Relaxed structures from a DFT study of a Si dangling bond (backed by two Si and one O) near the interface of HfO2 on Si(001)

They can include metastable forms and reference structures, such as a clean host or a free molecule. Learned potentials proposed many of the starting structures, and made any amorphous part.

A periodic cell (H7Hf78O180Si208, charge -1), relaxed in HSE06:
473
Lattice="10.8885 10.8885 0 -10.8885 10.8885 0 -0.3885 -0.5417 31.6355" pbc="T T T"
O 1.351 9.362 0.182
O 1.351 20.25 0.18
O 1.19 4.143 0.311
O 1.191 15.033 0.309
Si -3.24 8.401 0.404
Si 7.649 8.401 0.404
Si 0.174 10.483 0.404
Si 0.174 21.371 0.403
Si -5.495 10.739 0.463
Si 5.392 10.737 0.459
Si 2.407 3.075 0.562
Si 2.407 13.964 0.562
Si -0.017 5.191 0.662
Si 2.408 8.232 0.712
Si -5.044 15.861 0.736
Si 5.843 15.861 0.737
Si -0.016 16.08 0.661
Si 2.409 19.121 0.711
Si -3.432 14.076 0.775
Si 7.455 14.076 0.774
Si 1.238 1.316 1.689
Si -1.546 9.487 1.707
Si 9.343 9.487 1.706
Si 1.239 12.205 1.69
Si -1.576 4.04 1.948
Si 3.983 4.105 1.937
Si -4.186 6.803 1.902
Si 6.703 6.803 1.902
Si -6.945 9.519 1.892
Si 3.944 9.518 1.892
Si -4.335 12.238 1.888
Si 6.551 12.237 1.884
Si -1.575 14.929 1.948
Si 3.982 14.994 1.937
Si 1.147 6.754 1.975
Si 1.147 17.643 1.974
Si -2.855 10.875 3.135
Si 8.032 10.875 3.134
Si -0.152 2.61 3.161
Si -5.597 8.132 3.24
Si 5.292 8.132 3.241
Si -0.25 8.16 3.214
Si -8.331 10.913 3.19
Si 2.558 10.913 3.19
Si -0.152 13.499 3.161
Si -0.25 19.048 3.214
Si 2.596 5.448 3.28
Si -2.835 5.484 3.309
Si -5.664 13.559 3.307
Si 5.223 13.559 3.305
Si 2.595 16.337 3.28
Si -2.834 16.372 3.309
Si 1.202 4.022 4.538
Si -4.212 9.52 4.538
Si 1.165 9.53 4.529
Si 6.677 9.521 4.538
Si 1.202 14.911 4.539
Si 1.165 20.418 4.529
Si 3.919 6.813 4.631
Si -7.011 12.214 4.642
Si -1.52 12.2 4.559
Si 3.878 12.214 4.643
Si 9.368 12.199 4.558
Si -4.253 14.964 4.587
Si 6.634 14.964 4.586
Si 3.919 17.702 4.631
Si -1.5 6.814 4.667
Si -1.5 17.703 4.667
Si -0.124 5.404 5.935
Si 2.524 8.175 5.929
Si -5.59 10.852 5.927
Si -0.179 10.856 5.939
Si 5.298 10.852 5.928
Si 10.709 10.856 5.938
Si -2.878 13.585 5.917
Si 8.009 13.585 5.916
Si -0.124 16.292 5.936
Si 2.524 19.064 5.929
Si 2.529 2.704 5.967
Si 5.275 5.424 5.964
Si -2.896 8.177 5.959
Si 7.992 8.176 5.96
Si 2.529 13.593 5.968
Si 5.274 16.313 5.964
Si 1.168 1.337 7.299
Si -1.517 4.058 7.271
Si 3.907 4.062 7.321
Si -4.252 6.803 7.298
Si 1.208 6.78 7.311
Si 6.638 6.801 7.298
Si -6.972 9.507 7.278
Si -1.532 9.513 7.325
Si 3.916 9.507 7.279
Si 9.357 9.511 7.325
Si -4.243 12.226 7.293
Si 1.168 12.227 7.3
Si 6.645 12.227 7.294
Si -1.515 14.946 7.273
Si 3.906 14.952 7.322
Si 1.208 17.668 7.311
Si -2.87 5.435 8.618
Si -8.331 10.871 8.626
Si 2.554 10.87 8.626
Si -2.872 16.32 8.62
Si -0.178 2.707 8.652
Si 2.56 5.427 8.692
Si -5.63 8.143 8.652
Si -0.174 8.135 8.667
Si 5.257 8.14 8.651
Si -2.896 10.872 8.683
Si 7.992 10.87 8.682
Si -5.608 13.581 8.664
Si -0.177 13.594 8.657
Si 5.278 13.581 8.665
Si 2.559 16.315 8.695
Si -0.174 19.021 8.669
Si -1.525 1.358 10.018
Si 1.179 4.05 10.031
Si -4.229 4.092 9.977
Si -6.953 6.785 10.042
Si -1.534 6.765 10.024
Si 3.938 6.781 10.043
Si -9.672 9.507 9.989
Si -4.287 9.501 10.022
Si 1.212 9.509 9.991
Si 6.603 9.497 10.02
Si -6.997 12.217 10.01
Si -1.528 12.249 10.023
Si 3.885 12.218 10.011
Si 1.179 14.94 10.037
Si -4.227 14.975 9.979
Si -1.531 17.647 10.024
Si -0.129 -0.004 11.339
Si -2.872 2.758 11.347
Si -0.134 10.885 11.342
Si 2.542 2.684 11.388
Si -5.582 5.406 11.382
Si -0.166 5.417 11.402
Si 5.304 5.397 11.382
Si -2.94 8.103 11.36
Si 7.942 8.089 11.357
Si -8.325 8.159 11.37
Si 2.561 8.156 11.365
Si -5.655 10.865 11.386
Si 5.224 10.856 11.378
Si -2.874 13.645 11.356
Si 2.533 13.565 11.397
Si -0.172 16.297 11.411
Si -1.545 9.512 12.593
Si 9.354 9.492 12.576
Si -4.305 12.321 12.637
Si 6.579 12.32 12.617
Si 3.94 4.023 12.72
Si 1.242 6.772 12.72
Si 3.934 14.921 12.713
Si 1.243 17.658 12.718
Si 1.199 1.329 12.788
Si -1.522 4.067 12.79
Si -4.262 6.746 12.803
Si 6.631 6.724 12.807
Si -7.004 9.497 12.787
Si 3.879 9.49 12.786
Si 1.177 12.223 12.801
Si -1.527 14.951 12.805
Si 7.984 10.932 13.794
Si -2.876 10.974 13.835
Si -0.2 8.156 13.94
Si -0.201 19.035 13.946
Si 2.648 5.41 14.082
Si -5.659 8.109 14.143
Si 5.214 8.079 14.128
Si -5.6 13.605 14.14
Si 5.265 13.584 14.121
Si 2.643 16.296 14.088
Si -0.124 2.731 14.162
Si -2.89 5.383 14.197
Si -8.336 10.873 14.195
Si 2.531 10.86 14.183
Si -0.165 13.593 14.193
Si -2.916 16.239 14.219
Si 6.671 9.593 15.133
Si -4.212 9.636 15.152
Si -1.649 1.321 15.281
Si -1.423 6.785 15.396
Si -9.769 9.424 15.406
Si 1.094 9.437 15.416
Si -1.754 12.31 15.384
Si -1.426 17.649 15.386
Si 1.312 4.099 15.508
Si 3.954 12.194 15.546
Si 1.296 14.977 15.498
Si -4.297 4.029 15.581
Si -6.962 6.727 15.611
Si 3.926 6.71 15.622
Si -6.904 12.202 15.558
Si -4.23 14.833 15.634
Si 8.112 8.344 16.407
Si -2.784 8.369 16.416
Si 10.32 10.596 16.541
Si -0.6 10.651 16.523
Si 1.982 7.628 16.621
Si 1.985 18.508 16.625
Si 0.332 5.876 16.698
Si 5.546 10.874 16.731
Si 0.335 16.759 16.695
Si -5.311 10.912 16.784
Si 7.674 13.18 16.753
Si 2.922 2.967 16.88
Si 2.905 13.858 16.876
Si 5.179 5.174 17.069
Si -3.12 13.289 17.143
Si 5.14 16.094 17.085
O -1.723 9.508 17.184
O 9.17 9.488 17.183
O -3.902 7.664 17.321
O 6.982 7.66 17.31
O 6.63 12 17.294
O -4.27 12.01 17.408
O 4.029 14.911 17.544
O 4.04 4.014 17.562
H -2.519 2.831 17.946
O -0.303 0.412 18.007
H 2.18 8.051 18.025
O -5.897 9.892 17.962
O 5 9.902 17.953
O -0.275 11.29 18.013
H 2.188 18.94 18.025
O -0.032 5.422 18.205
O -0.006 16.325 18.211
O 2.351 2.327 18.277
O 2.358 13.214 18.276
O 5.742 5.75 18.507
O -5.156 5.756 18.51
Hf -4.912 8.005 19.018
Hf 5.973 7.977 19.01
Hf -1.657 10.228 19.284
Hf 9.22 10.219 19.291
Hf 0.992 1.389 19.439
O -3.169 8.976 19.409
O 7.713 8.966 19.402
Hf 0.995 12.274 19.438
O -9.218 10.293 19.531
O 1.683 10.291 19.54
O -6.982 7.887 19.573
O 3.909 7.888 19.564
Hf -7.213 9.994 19.697
Hf 3.683 9.993 19.699
O -0.319 2.83 19.772
O -0.302 13.715 19.801
O -2.312 17.024 19.849
Hf -0.775 4.851 19.948
O -2.31 6.141 19.853
O -2.798 11.761 19.911
O 8.078 11.77 19.879
O 4.329 11.946 19.943
Hf -0.783 15.722 19.929
O -6.582 11.946 19.953
O 5.965 13.897 20.038
O -4.933 13.878 20.066
Hf -6.965 14.054 20.19
Hf 3.935 14.053 20.203
O -0.781 8.748 20.297
O -0.786 19.631 20.298
Hf -4.063 4.954 20.439
Hf -4.06 15.825 20.418
O 2.472 4.561 20.483
O 2.482 15.448 20.485
O -2.387 3.769 20.633
O -5.406 9.729 20.62
O 5.486 9.725 20.62
O -4.372 7.12 20.727
O 6.514 7.107 20.72
O -2.382 14.658 20.671
O -0.405 0.373 20.762
O -0.39 11.26 20.767
Hf -4.65 11.792 20.768
Hf 6.243 11.779 20.774
O 4.808 5.053 21.031
O 4.812 15.945 21.047
O 2.073 1.974 21.053
Hf 3.335 6.611 21.121
O 2.093 12.861 21.053
Hf 3.336 17.502 21.127
Hf -2.511 7.847 21.16
Hf -2.517 18.719 21.154
Hf -1.68 2.006 21.359
Hf -1.678 12.89 21.37
O 0.333 5.268 21.536
Hf -10.041 9.572 21.464
Hf 0.854 9.576 21.463
O 0.324 16.153 21.522
O 1.513 7.639 21.569
O -7.957 10.068 21.626
O 2.946 10.069 21.629
O 1.51 18.526 21.57
O -3.28 9.876 21.898
O 7.61 9.889 21.889
O -3.573 12.811 22.191
O 7.317 12.818 22.18
O -6.876 13.782 22.232
O 4.045 13.768 22.234
Hf 1.657 3.805 22.276
O -6.473 7.665 22.32
O 4.419 7.662 22.313
Hf 1.647 14.693 22.266
O -1.755 6.354 22.419
O -1.759 17.241 22.421
O -0.23 2.813 22.55
O -3.993 4.94 22.489
O -4.002 15.834 22.481
O -5.653 11.367 22.64
O 5.244 11.36 22.643
O -0.224 13.701 22.561
Hf -5.193 9.107 22.745
Hf 5.692 9.107 22.744
Hf -7.698 11.757 22.721
Hf 3.197 11.759 22.725
O -0.709 8.733 22.843
O -0.708 19.619 22.842
O 3.033 5.442 22.922
O 3.032 16.321 22.925
Hf 0.154 6.763 22.989
Hf 0.15 17.646 22.983
O -3.48 7.954 23.247
O 7.405 7.956 23.234
Hf -5.88 15.421 23.202
Hf 5.012 15.415 23.213
O -9.822 10.63 23.261
O 1.077 10.631 23.262
O -1.652 11.64 23.396
O 9.224 11.644 23.396
O 2.028 2.246 23.667
Hf -2.274 9.749 23.709
Hf 8.613 9.746 23.703
O 2.037 13.142 23.665
Hf -3.056 6.006 24.014
O 0.86 15.93 24.048
Hf -3.062 16.89 24.009
Hf 0.203 1.472 24.079
O 0.864 5.043 24.053
Hf -4.126 12.375 24.09
Hf 0.213 12.361 24.079
Hf 6.777 12.374 24.087
O 1.631 7.727 24.34
O 1.63 18.612 24.338
O -4.226 10.354 24.426
O 6.667 10.353 24.428
O -4.935 14.128 24.392
O 5.974 14.128 24.396
O -5.156 5.983 24.514
O 5.727 5.984 24.512
O -7.582 10.627 24.477
O 3.31 10.633 24.482
O -0.956 6.646 24.837
O -5.916 8.576 24.753
O 4.971 8.579 24.751
O -0.957 17.532 24.834
Hf 2.613 5.993 24.936
Hf 2.61 16.877 24.933
O 3.655 4.245 25.078
O 3.666 15.131 25.081
O -2.341 4.414 25.216
Hf -9.229 9.58 25.24
Hf 1.664 9.581 25.245
O -2.346 15.3 25.214
O 0.244 2.852 25.536
O 0.248 13.74 25.537
O -5.767 12.219 25.597
O 5.13 12.222 25.597
O -2.035 9.603 25.702
O 8.857 9.604 25.696
Hf -0.374 4.797 25.762
O -3.236 7.031 25.847
O -10.152 11.289 25.786
O 0.741 11.289 25.789
O -2.912 12.397 25.762
O 7.985 12.397 25.763
Hf -0.378 15.683 25.759
O -3.238 17.924 25.837
Hf -6.095 10.264 25.878
Hf 4.797 10.268 25.878
Hf -5.211 7.245 26.099
Hf 5.677 7.247 26.097
Hf -6.508 13.888 26.386
Hf 4.383 13.884 26.394
O 1.412 5.652 26.536
O -7.233 6.818 26.483
O 3.658 6.821 26.486
O 1.41 16.534 26.534
Hf -1.473 7.766 26.561
Hf -1.473 18.654 26.556
O 0.347 8.715 26.72
O 0.346 19.602 26.717
O -7.827 9.481 26.766
O 3.066 9.482 26.769
Hf -3.084 3.282 26.853
O -4.947 4.17 26.904
Hf -3.085 14.168 26.854
O -4.948 15.056 26.902
O -4.662 9.182 27.047
O 6.229 9.183 27.045
O 2.517 2.687 27.341
Hf -2.867 10.749 27.307
Hf 8.023 10.749 27.302
O 2.519 13.576 27.344
Hf 0.49 1.82 27.351
O -1.105 3.38 27.356
Hf 0.491 12.708 27.352
O -1.106 14.268 27.354
O -0.983 5.985 27.509
O -0.986 16.873 27.505
O -1.054 0.484 27.857
O -6.38 11.193 27.939
O 4.511 11.197 27.939
O -1.053 11.374 27.857
O -3.763 12.582 28.031
O 7.124 12.582 28.028
Hf 2.327 6.641 28.105
O -4.784 6.724 28.125
O 6.109 6.723 28.121
Hf 2.325 17.527 28.101
O -1.975 8.894 28.209
O 8.911 8.892 28.205
O -9.446 11.095 28.545
O 1.445 11.096 28.546
O -3.059 4.322 28.737
O 3.678 5.273 28.682
Hf -0.061 9.714 28.683
O -3.059 15.21 28.736
O 3.675 16.16 28.681
Hf -0.064 20.601 28.681
Hf -7.764 9.913 28.764
Hf 3.13 9.915 28.769
O -6.15 13.825 28.775
O 4.74 13.825 28.776
Hf -5.035 4.873 28.888
Hf -5.036 15.761 28.887
Hf -0.792 4.616 29.02
O -9.236 8.44 28.97
O 1.657 8.443 28.973
Hf -0.795 15.505 29.018
O 0.539 2.965 29.083
O 0.537 13.855 29.084
Hf 2.512 3.604 29.16
O 1.208 5.347 29.18
Hf -4.513 8.476 29.178
Hf 6.38 8.476 29.175
O -3.935 10.434 29.174
O 6.955 10.435 29.173
Hf 2.51 14.493 29.162
O 1.206 16.235 29.178
O -6.484 8.482 29.285
O 4.409 8.48 29.281
Hf -5.241 12.038 29.272
Hf 5.651 12.039 29.273
O -3.399 7.381 30.514
O 7.492 7.381 30.513
O -0.653 10.228 30.519
O 10.233 10.226 30.518
O -6.391 10.911 30.693
O 4.494 10.906 30.689
O -5.505 4.843 30.811
O -8.121 13.327 30.761
O 2.768 13.326 30.762
O -5.502 15.731 30.81
O -1.101 5.1 30.918
H -3.606 13.188 30.936
H 7.282 13.19 30.935
O -1.101 15.989 30.916
H 2.669 7.013 31.193
H 2.67 17.902 31.192
O -4.773 9.046 31.629
O 6.115 9.046 31.627
